Relaxed crystal structures

NaSb5Te8 (P2/m), relaxed in r2SCAN+rVV10:
{"group": "P2/m", "cell": {"a": 7.553, "b": 4.316, "c": 14.091, "beta": 99.83}, "sites": [["Na", "1a", 0, 0, 0], ["Sb", "1e", 0.5, 0.5, 0], ["Te", "2m", 0.7081, 0, 0.1307], ["Te", "2n", 0.2178, 0.5, 0.1333], ["Sb", "2m", 0.4237, 0, 0.2675], ["Sb", "2n", 0.9251, 0.5, 0.2815], ["Te", "2m", 0.1326, 0, 0.3953], ["Te", "2n", 0.6323, 0.5, 0.3939]]}

TaRe5Te8 (P1), relaxed in r2SCAN+rVV10:
{"group": "P1", "cell": {"a": 7.078, "b": 7.108, "c": 7.109, "alpha": 93.99, "beta": 94.03, "gamma": 94.63}, "sites": [["Ta", "1a", 0.222, 0.42, 0.546], ["Re", "1a", 0.5169, 0.2581, 0.4138], ["Re", "1a", 0.3897, 0.5579, 0.2556], ["Re", "1a", 0.7267, 0.5945, 0.4606], ["Re", "1a", 0.4336, 0.7589, 0.5937], ["Re", "1a", 0.5618, 0.4609, 0.7554], ["Te", "1a", 0.3545, 0.1195, 0.7299], ["Te", "1a", 0.7053, 0.3872, 0.1217], ["Te", "1a", 0.0954, 0.7524, 0.3778], ["Te", "1a", 0.6029, 0.8927, 0.2773], ["Te", "1a", 0.2509, 0.6305, 0.8924], ["Te", "1a", 0.8478, 0.2767, 0.626], ["Te", "1a", 0.1845, 0.2153, 0.1965], ["Te", "1a", 0.7723, 0.7984, 0.7976]]}

NbRe5Te8 (P1), relaxed in r2SCAN+rVV10:
{"group": "P1", "cell": {"a": 7.094, "b": 7.108, "c": 7.108, "alpha": 94.01, "beta": 94.17, "gamma": 94.48}, "sites": [["Nb", "1a", 0.219, 0.419, 0.5465], ["Re", "1a", 0.5156, 0.2579, 0.4146], ["Re", "1a", 0.3889, 0.5575, 0.2565], ["Re", "1a", 0.7254, 0.5932, 0.4616], ["Re", "1a", 0.4329, 0.7578, 0.5944], ["Re", "1a", 0.5605, 0.4599, 0.7556], ["Te", "1a", 0.3545, 0.1188, 0.7294], ["Te", "1a", 0.7036, 0.3861, 0.1227], ["Te", "1a", 0.0948, 0.752, 0.3783], ["Te", "1a", 0.6014, 0.8918, 0.2788], ["Te", "1a", 0.2517, 0.6303, 0.8931], ["Te", "1a", 0.8457, 0.2753, 0.6269], ["Te", "1a", 0.1852, 0.2156, 0.1957], ["Te", "1a", 0.7712, 0.7963, 0.7989]]}

CsGa5Te8 (I-4m2), relaxed in r2SCAN+rVV10:
{"group": "I-4m2", "cell": {"a": 12.733, "c": 5.719}, "sites": [["Cs", "2a", 0, 0, 0], ["Ga", "2c", 0, 0.5, 0.25], ["Ga", "8h", 0.3298, 0.8298, 0.25], ["Te", "8g", 0.3407, 0.3407, 0], ["Te", "8i", 0.3199, 0, 0.9798]]}

TlGa5Te8 (I-4m2), relaxed in r2SCAN+rVV10:
{"group": "I-4m2", "cell": {"a": 12.563, "c": 5.671}, "sites": [["Tl", "2a", 0, 0, 0], ["Ga", "2c", 0, 0.5, 0.25], ["Ga", "8h", 0.3297, 0.8297, 0.25], ["Te", "8g", 0.3438, 0.3438, 0], ["Te", "8i", 0.3166, 0, 0.9761]]}

RbIn5Te8 (I-4m2), relaxed in r2SCAN+rVV10:
{"group": "I-4m2", "cell": {"a": 13.322, "c": 5.957}, "sites": [["Rb", "2a", 0, 0, 0], ["In", "2c", 0, 0.5, 0.25], ["In", "8h", 0.3283, 0.8283, 0.25], ["Te", "8g", 0.3463, 0.3463, 0], ["Te", "8i", 0.314, 0, 0.9697]]}

AuGa5Te8 (P-42m), relaxed in r2SCAN+rVV10:
{"group": "P-42m", "cell": {"a": 5.92, "c": 12.177}, "sites": [["Au", "1a", 0, 0, 0], ["Ga", "1b", 0.5, 0.5, 0.5], ["Ga", "4m", 0, 0.5, 0.2496], ["Te", "4n", 0.2299, 0.2299, 0.387], ["Te", "4n", 0.2712, 0.2712, 0.8779]]}

AuIn5Te8 (P-42m), relaxed in r2SCAN+rVV10:
{"group": "P-42m", "cell": {"a": 6.233, "c": 12.52}, "sites": [["Au", "1a", 0, 0, 0], ["In", "1b", 0.5, 0.5, 0.5], ["In", "4m", 0, 0.5, 0.2425], ["Te", "4n", 0.2231, 0.2231, 0.3871], ["Te", "4n", 0.2707, 0.2707, 0.8919]]}

KGa5Te8 (P2), relaxed in r2SCAN:
{"group": "P2", "cell": {"a": 5.913, "b": 5.91, "c": 13.998, "beta": 102.41}, "sites": [["K", "1d", 0.5, 0.75, 0.5], ["Ga", "1a", 0, -0.0086, 0], ["Ga", "2e", 0.6181, 0.0015, 0.2266], ["Ga", "2e", 0.1084, 0.4902, 0.2272], ["Te", "2e", 0.3195, 0.7281, 0.1062], ["Te", "2e", 0.7821, 0.2637, 0.1007], ["Te", "2e", 0.4246, 0.2493, 0.3399], ["Te", "2e", 0.9194, 0.7456, 0.3395]]}

TlGa5Te8 (P2), relaxed in r2SCAN+rVV10:
{"group": "P2", "cell": {"a": 5.873, "b": 5.865, "c": 13.66, "beta": 102.5}, "sites": [["Tl", "1d", 0.5, 0.75, 0.5], ["Ga", "1a", 0, -0.0049, 0], ["Ga", "2e", 0.6197, 0.0045, 0.2316], ["Ga", "2e", 0.1099, 0.4937, 0.2318], ["Te", "2e", 0.3218, 0.7294, 0.1077], ["Te", "2e", 0.7805, 0.2689, 0.1023], ["Te", "2e", 0.4253, 0.2505, 0.3487], ["Te", "2e", 0.9228, 0.7487, 0.3485]]}

CsIn5Te8 (P2), relaxed in r2SCAN+rVV10:
{"group": "P2", "cell": {"a": 6.207, "b": 6.209, "c": 14.849, "beta": 102.12}, "sites": [["Cs", "1d", 0.5, 0.75, 0.5], ["In", "1a", 0, -0.0036, 0], ["In", "2e", 0.616, 0.0058, 0.2243], ["In", "2e", 0.1075, 0.4963, 0.2243], ["Te", "2e", 0.3258, 0.7251, 0.1011], ["Te", "2e", 0.7718, 0.2768, 0.0966], ["Te", "2e", 0.4184, 0.25, 0.3394], ["Te", "2e", 0.9192, 0.751, 0.3391]]}
